Relaxed surfaces of SrCo2In9 (P6/mmm)

Miller indices refer to the conventional cell with roughly a = 8.6 Å, c = 4.2 Å. A slab's termination, or an adsorbate's site, needn't be the most stable one. Unless it was free, the lattice is the bulk crystal's, which may come from another functional.

A (10-10) slab (8 Co, 36 In and 4 Sr atoms), relaxed in PBEsol:
48
Lattice="8.3681 0 0 4.184 8.6574 0 0 0 30.3951" pbc="T T F"
In 8.368 5.317 7.813
Sr 4.184 0.043 8.449
In 5.89 5.992 9.104
In 10.846 5.992 9.104
In 2.111 2.893 9.188
In 6.257 2.893 9.188
Co 8.368 4.209 10.161
Co 4.184 4.301 10.185
In 6.189 8.562 10.891
In 10.547 8.562 10.891
In 8.368 6.455 11.233
In 8.368 2.013 11.287
In 4.184 2.11 11.44
In 4.184 6.314 11.69
In 6.357 4.254 12.043
In 10.379 4.254 12.043
Co 4.184 8.6 12.72
Co 8.368 8.565 12.681
In 2.049 1.59 13.616
In 6.319 1.59 13.616
In 6.387 6.952 13.646
In 10.349 6.952 13.646
In 4.184 0.112 15.198
Sr 8.368 4.203 15.198
Sr 4.184 4.28 15.198
In 4.184 8.524 15.198
In 6.387 6.952 16.749
In 10.349 6.952 16.749
In 2.049 1.59 16.779
In 6.319 1.59 16.779
Co 4.184 8.6 17.675
Co 8.368 8.565 17.714
In 6.357 4.254 18.352
In 10.379 4.254 18.352
In 4.184 6.314 18.706
In 4.184 2.11 18.955
In 8.368 2.013 19.108
In 8.368 6.455 19.163
In 6.189 8.562 19.504
In 10.547 8.562 19.504
Co 8.368 4.209 20.234
Co 4.184 4.301 20.21
In 2.111 2.893 21.207
In 6.257 2.893 21.207
In 5.89 5.992 21.291
In 10.846 5.992 21.291
Sr 4.184 0.043 21.946
In 8.368 5.317 22.582

A (10-10) slab (4 Co, 18 In and 2 Sr atoms), relaxed in PBEsol with the first 8 atoms held:
24
Lattice="4.184 0 0 0 8.6574 0 0 0 28.8336" pbc="T T F"
In 2.092 1.624 12.075
In 2.092 7.033 12.075
In 0 0 13.636
Sr 0 4.329 13.636
In 2.092 1.624 15.198
In 2.092 7.033 15.198
Co 0 0 16.135
In 2.092 4.329 16.759
In 2.092 2.861 7.794
In 2.092 5.796 7.794
Co 0 4.329 8.664
In 2.092 0 9.129
In 0 2.137 9.869
In 0 6.521 9.869
In 2.092 4.329 10.632
Co 0 0 11.149
In 0 2.18 17.429
In 0 6.477 17.429
In 2.092 0 17.864
Co 0 4.329 18.654
In 2.092 2.776 19.735
In 2.092 5.881 19.735
Sr 0 0 20.415
In 0 4.329 21.507

A (20-21) slab (8 Co, 36 In and 4 Sr atoms), relaxed in PBEsol with the first 20 atoms held:
48
Lattice="8.6574 0 0 4.3287 11.2356 0 0 0 25.6375" pbc="T T F"
In 2.705 3.632 11.19
In 5.953 3.632 11.19
In 2.164 0.615 11.423
In 6.493 0.615 11.423
In 4.329 6.232 11.423
Sr 8.657 6.232 11.423
In 5.953 8.833 11.656
In 11.362 8.833 11.656
In 8.657 2.59 12.353
Co 4.329 11.016 12.353
In 4.329 1.755 13.285
Co 4.329 4.565 13.284
In 2.705 6.749 13.982
In 5.953 6.749 13.982
In 2.164 3.731 14.215
In 6.493 3.731 14.215
In 4.329 9.349 14.215
Sr 8.657 9.349 14.215
In 1.624 0.713 14.448
In 7.033 0.713 14.448
In 8.658 7.017 7.98
Co 8.659 9.643 8.071
In 6.305 8.807 8.297
In 11.013 8.806 8.295
In 2.797 0.53 8.36
In 5.862 0.532 8.366
In 4.326 3.239 8.468
In 2.709 5.816 8.813
In 5.942 5.818 8.81
Sr 8.662 2.949 8.94
Co 4.33 7.942 9.6
In 4.328 10.731 9.555
Co 4.329 1.557 10.553
In 8.657 9.806 10.591
In 8.658 5.775 15.046
Co 8.657 2.789 15.085
Co 4.328 7.639 16.038
In 4.329 4.85 16.082
Sr 4.324 1.397 16.698
In 5.949 9.765 16.824
In 11.373 9.763 16.828
In 8.66 1.107 17.169
In 1.531 3.815 17.277
In 7.124 3.814 17.271
In 6.302 6.775 17.342
In 11.01 6.774 17.34
Co 8.656 5.938 17.567
In 8.657 8.564 17.658

A (10-11) slab (12 Co, 54 In and 6 Sr atoms), relaxed in PBEsol with the first 28 atoms held:
72
Lattice="9.6155 0 0 1.8206 15.4611 0 0 0 26.3609" pbc="T T F"
Sr 1.821 0.918 11.354
In 9.487 4.783 11.354
Sr 7.539 8.648 11.354
In 5.59 12.514 11.354
In 5.166 2.605 11.659
In 1.269 10.335 11.659
In 2.731 4.406 12.42
In 1.269 7.306 12.42
In 8.449 12.136 12.42
In 6.987 15.037 12.42
Co 7.539 3.801 12.572
Co 3.641 11.531 12.572
In 7.539 1.377 13.18
In 5.59 5.242 13.18
In 3.641 9.107 13.18
In 1.693 12.973 13.18
Co 3.641 6.684 13.789
Co 9.359 14.414 13.789
In 9.911 3.178 13.941
In 8.449 6.079 13.941
In 6.014 10.909 13.941
In 4.552 13.809 13.941
In 0.296 0.149 14.702
In 6.014 7.88 14.702
Sr 3.641 1.836 15.007
In 1.693 5.701 15.007
Sr 9.359 9.566 15.007
In 7.411 13.432 15.007
In 3.832 11.587 7.707
Sr 5.909 7.959 8.183
In 9.268 9.538 8.34
In 3.572 1.769 8.444
In 6.772 11.339 8.754
In 5.338 14.196 8.838
In 9.214 6.503 8.874
In 1.144 3.526 8.968
Co 1.921 10.649 9.124
In 6.045 0.373 9.242
Co 5.77 2.905 9.233
In 3.922 4.636 9.181
In 2.13 8.144 9.214
In 9.623 12.32 9.26
In 8.169 2.318 10.118
In 6.738 5.172 10.147
Co 1.877 5.817 10.177
Co 7.621 13.509 10.221
In 2.778 12.948 10.281
In 4.26 10.019 10.358
In 4.238 6.967 11.108
In 9.978 14.74 11.086
In 6.959 3.472 15.242
In 3.003 11.246 15.284
In 4.482 5.273 16.003
In 2.977 8.224 16.06
In 6.949 0.403 16.23
Co 9.288 4.68 16.154
Co 5.392 12.409 16.164
In 10.179 13.044 16.259
In 9.081 2.371 17.141
In 7.262 5.845 17.146
In 5.096 10.06 17.136
In 3.383 13.609 17.133
Co 5.326 7.516 17.211
Co 11.177 15.334 17.154
In 7.654 11.64 17.362
In 10.093 6.912 17.537
In 6.193 14.662 17.461
In 1.937 4.046 17.605
In 7.572 8.647 17.94
In 1.956 0.99 17.991
Sr 5.181 2.727 18.173
In 3.435 6.562 18.635

A (11-21) slab (8 Co, 36 In and 4 Sr atoms), relaxed in PBEsol with the first 18 atoms held:
48
Lattice="9.6155 0 0 -2.0768 9.3885 0 0 0 26.3049" pbc="T T F"
Co 7.539 1.405 11.084
Sr 3.641 4.535 11.084
Co -0.256 7.664 11.084
In 7.411 9.229 11.084
In 2.731 0.907 11.459
In 0.296 2.862 11.459
In 5.59 0.974 12.588
In 6.987 3.713 12.588
In -0.256 5.668 12.588
In 2.116 7.624 12.588
In 8.449 1.041 13.717
In -0.808 8.474 13.717
Co 3.641 0.543 14.092
In 1.693 2.108 14.092
Co -0.256 3.673 14.092
Sr 5.462 6.802 14.092
In 4.552 3.174 14.468
In 2.116 5.13 14.468
In 5.674 7.066 7.567
In 5.297 4.158 8.03
In 2.916 6.071 8.03
In 8.038 0.552 8.343
In -1.197 7.968 8.343
Co 7.497 5.554 8.388
Co 3.804 8.52 8.388
Sr 1.681 2.094 8.481
In 7.824 3.285 9.333
In 1.517 8.349 9.333
In 5.252 1.486 9.449
In 0.317 5.449 9.449
In 6.916 6.196 10.768
In 4.556 8.091 10.768
In 6.013 0.466 15.616
In 7.396 3.241 15.598
In -0.844 5.971 15.616
In 1.567 7.922 15.598
In 3.094 1.324 16.791
In 0.624 3.306 16.791
Sr 7.354 9.159 16.899
Co 5.399 2.729 17.026
Co 1.499 5.861 17.026
In 3.448 4.294 17.409
In 6.265 5.396 17.499
In 3.915 7.283 17.499
In 7.586 2.808 18.641
In 1.103 8.014 18.641
In 5.472 0.693 18.688
In -0.505 5.493 18.688

A (30-31) slab (10 Co, 45 In and 5 Sr atoms), relaxed in PBEsol with the first 22 atoms held:
60
Lattice="8.6574 0 0 4.3287 14.6209 0 0 0 26.1279" pbc="T T F"
In 8.657 0.195 11.454
In 5.953 9.781 11.723
In 11.362 9.781 11.723
Co 4.329 2.31 11.991
In 4.329 7.184 11.991
Sr 8.657 7.184 11.991
Co 4.329 12.058 11.991
In 2.705 4.587 12.259
In 5.953 4.587 12.259
In 8.657 14.174 12.528
In 2.164 1.67 13.064
In 6.493 1.67 13.064
In 8.657 3.787 13.599
In 5.953 13.373 13.869
In 11.362 13.373 13.869
Co 8.657 1.029 14.137
Co 4.329 5.902 14.137
In 4.329 10.776 14.137
Sr 8.657 10.776 14.137
In 2.705 8.179 14.404
In 5.953 8.179 14.404
In 4.329 3.145 14.674
In 4.329 0.039 7.483
In 7.122 11.992 7.901
In 10.193 11.992 7.901
Co 8.657 9.864 8.072
Sr 4.329 14.183 8.206
In 6.311 9.071 8.432
In 11.004 9.071 8.432
In 8.657 7.254 8.46
In 4.329 11.119 9.342
In 2.713 6.25 9.505
In 5.945 6.25 9.505
In 4.329 3.66 9.647
Co 4.329 8.457 9.863
In 2.737 1.071 9.974
In 5.92 1.071 9.974
Co 8.657 13.423 9.955
Sr 8.657 3.562 10.157
In 8.657 10.537 10.507
In 6.484 12.701 10.876
In 10.831 12.701 10.876
In 2.161 5.26 15.201
In 6.497 5.26 15.201
In 8.657 7.55 15.58
Sr 8.657 14.484 15.962
In 1.541 2.375 16.149
In 7.116 2.375 16.149
Co 4.329 9.481 16.243
Co 8.657 4.569 16.266
In 4.329 14.311 16.441
In 5.939 11.713 16.613
In 11.376 11.713 16.613
In 4.329 6.667 16.861
In 6.278 8.884 17.698
In 11.037 8.884 17.698
In 8.657 10.722 17.672
In 7.175 5.988 17.998
In 10.14 5.988 17.998
Co 8.657 8.153 18.061

A (21-31) slab (10 Co, 45 In and 5 Sr atoms), relaxed in PBEsol with the first 20 atoms held:
60
Lattice="9.6155 0 0 -0.2562 12.0379 0 0 0 27.1315" pbc="T T F"
In 6.987 7.42 11.611
Co 9.359 8.925 11.611
In 5.166 2.528 11.708
Sr 3.641 5.895 12.393
In 3.513 11.913 12.393
In 2.116 9.261 13.077
Co 7.539 2.864 13.175
In 0.296 4.369 13.174
In 6.628 0.223 13.469
In 9.487 1.349 13.566
In 9.359 7.368 13.566
In 2.731 2.476 13.663
In 8.807 10.367 13.957
Co 1.564 11.872 13.957
In 6.987 5.475 14.054
In 5.59 2.823 14.739
Sr 5.462 8.842 14.739
In 4.193 0.171 15.423
Co 9.359 5.812 15.521
In 2.116 7.316 15.52
In 8.272 3.795 8.31
Sr 9.032 11.814 8.337
In 5.859 10.568 8.384
In 5.677 7.471 8.457
In 5.818 1.618 8.675
Co 3.79 9.082 8.792
In 8.438 8.436 8.85
In 2.907 6.588 8.972
In 5.216 4.551 9.197
In 3.133 11.673 9.213
Co 7.53 6.044 9.383
In 1.523 9.126 9.77
Sr 1.945 2.831 10.264
In 0.326 6.283 10.543
Co 5.735 0.009 10.84
In 8.054 1.489 10.863
In 7.519 4.429 11.241
In 4.544 9.26 11.194
In 7.368 10.413 11.158
In 0.657 11.545 11.409
In 8.452 3.183 15.841
In 1.694 4.288 15.924
In 4.564 5.515 15.922
In 1.589 10.317 15.909
Co 3.598 2.693 16.292
In 8.77 8.417 16.348
In 1.286 1.28 16.401
Sr 7.264 11.949 16.905
In 7.572 5.702 17.325
Co 1.532 8.731 17.812
In 5.967 3.181 17.869
In 4.013 10.179 17.869
In 0.746 6.211 18.164
Co 5.336 5.724 18.346
In 3.837 1.096 18.378
In 6.341 8.224 18.447
In 3.192 4.286 18.541
In 3.475 7.357 18.645
In 1.213 11.263 18.797
In 9.04 8.967 19.31
